Relaxed structures from a DFT study of the reaction H* + H* → H2(g) (recombinative desorption) at neighbouring atoms of two dimers in one row (Si-H and Si-H) on H-covered Si(001)-2×1, with one C atom just under the site

They can include metastable forms and reference structures, such as a clean host or a free molecule. Learned potentials proposed many of the starting structures, and made any amorphous part.

A slab (CH48Si111), relaxed in r2SCAN+rVV10 with the first 64 atoms held:
160
Lattice="15.3748 0 0 0 15.3748 0 0 0 25" pbc="T T F"
H 1.922 0.789 6
H 5.766 0.789 6
H 9.609 0.789 6
H 13.453 0.789 6
H 1.922 3.055 6
H 5.766 3.055 6
H 9.609 3.055 6
H 13.453 3.055 6
H 1.922 4.633 6
H 5.766 4.633 6
H 9.609 4.633 6
H 13.453 4.633 6
H 1.922 6.899 6
H 5.766 6.899 6
H 9.609 6.899 6
H 13.453 6.899 6
H 1.922 8.476 6
H 5.766 8.476 6
H 9.609 8.476 6
H 13.453 8.476 6
H 1.922 10.742 6
H 5.766 10.742 6
H 9.609 10.742 6
H 13.453 10.742 6
H 1.922 12.32 6
H 5.766 12.32 6
H 9.609 12.32 6
H 13.453 12.32 6
H 1.922 14.586 6
H 5.766 14.586 6
H 9.609 14.586 6
H 13.453 14.586 6
Si 1.922 1.922 6.968
Si 5.766 1.922 6.968
Si 9.609 1.922 6.968
Si 13.453 1.922 6.968
Si 1.922 5.766 6.968
Si 5.766 5.766 6.968
Si 9.609 5.766 6.968
Si 13.453 5.766 6.968
Si 1.922 9.609 6.968
Si 5.766 9.609 6.968
Si 9.609 9.609 6.968
Si 13.453 9.609 6.968
Si 1.922 13.453 6.968
Si 5.766 13.453 6.968
Si 9.609 13.453 6.968
Si 13.453 13.453 6.968
Si 0 1.922 8.327
Si 3.844 1.922 8.327
Si 7.687 1.922 8.327
Si 11.531 1.922 8.327
Si 0 5.766 8.327
Si 3.844 5.766 8.327
Si 7.687 5.766 8.327
Si 11.531 5.766 8.327
Si 0 9.609 8.327
Si 3.844 9.609 8.327
Si 7.687 9.609 8.327
Si 11.531 9.609 8.327
Si 0 13.453 8.327
Si 3.844 13.453 8.327
Si 7.687 13.453 8.327
Si 11.531 13.453 8.327
Si 11.558 0 9.689
Si 15.327 0.002 9.691
Si 7.657 3.835 9.664
Si 15.359 3.846 9.688
Si 3.902 3.856 9.694
Si 11.564 3.854 9.691
Si 3.902 7.675 9.694
Si 7.657 7.696 9.664
Si 11.564 7.677 9.691
Si 15.359 7.685 9.687
Si 3.863 11.534 9.678
Si 7.647 11.534 9.677
Si 11.558 11.531 9.689
Si 15.327 11.53 9.691
Si 3.863 15.372 9.678
Si 7.647 15.372 9.677
Si 1.911 0.001 10.957
Si 1.947 3.851 10.963
Si 9.59 3.856 10.95
Si 1.947 7.679 10.963
Si 9.59 7.675 10.95
Si 1.911 11.53 10.957
Si 9.596 11.539 10.955
Si 9.596 15.367 10.955
Si 13.438 0.008 11.148
Si 13.463 3.842 11.12
Si 5.81 3.869 11.139
Si 5.81 7.662 11.14
Si 13.463 7.689 11.12
Si 5.753 11.541 11.106
Si 13.438 11.522 11.148
Si 5.753 15.364 11.106
Si 9.583 1.925 12.246
Si 9.583 9.606 12.246
Si 1.916 1.924 12.271
Si 2.04 5.765 12.291
Si 9.449 5.766 12.293
Si 1.916 9.607 12.271
Si 1.906 13.453 12.272
Si 9.589 13.453 12.284
Si 5.745 1.914 12.481
Si 13.48 5.766 12.506
Si 5.745 9.617 12.481
Si 5.753 13.453 12.519
Si 13.431 13.453 12.547
Si 13.431 1.943 12.554
Si 6.103 5.766 12.59
Si 13.431 9.588 12.553
C 7.898 5.765 13.491
Si 3.738 1.919 13.75
Si 7.751 2.023 13.71
Si 11.393 5.765 13.683
Si 7.751 9.508 13.71
Si 3.738 9.611 13.75
Si 0.111 1.936 13.777
Si 11.365 1.957 13.772
Si 0.172 5.765 13.751
Si 3.927 5.765 13.78
Si 0.111 9.595 13.777
Si 11.365 9.574 13.772
Si 0.099 13.453 13.774
Si 3.724 13.453 13.758
Si 7.772 13.453 13.778
Si 11.391 13.453 13.789
Si 8.259 4.191 14.612
Si 8.259 7.34 14.611
Si 10.656 3.92 14.904
Si 10.656 7.611 14.903
Si 0.719 0.005 14.986
Si 3.128 0.003 14.977
Si 10.77 0.025 14.985
Si 8.362 0.074 14.973
Si 0.776 3.856 14.982
Si 3.191 3.854 14.974
Si 0.776 7.675 14.982
Si 3.191 7.677 14.974
Si 0.719 11.526 14.986
Si 3.128 11.528 14.977
Si 8.362 11.457 14.973
Si 10.77 11.506 14.985
H 7.601 4.397 15.936
H 7.602 7.133 15.935
H 11.026 3.942 16.35
H 11.026 7.59 16.35
H 0.191 0.006 16.383
H 3.668 0.003 16.37
H 11.29 0.036 16.385
H 7.829 0.065 16.368
H 3.71 3.804 16.374
H 0.256 3.871 16.382
H 0.255 7.659 16.382
H 3.71 7.728 16.374
H 0.192 11.524 16.383
H 3.667 11.529 16.37
H 7.829 11.465 16.368
H 11.29 11.496 16.385
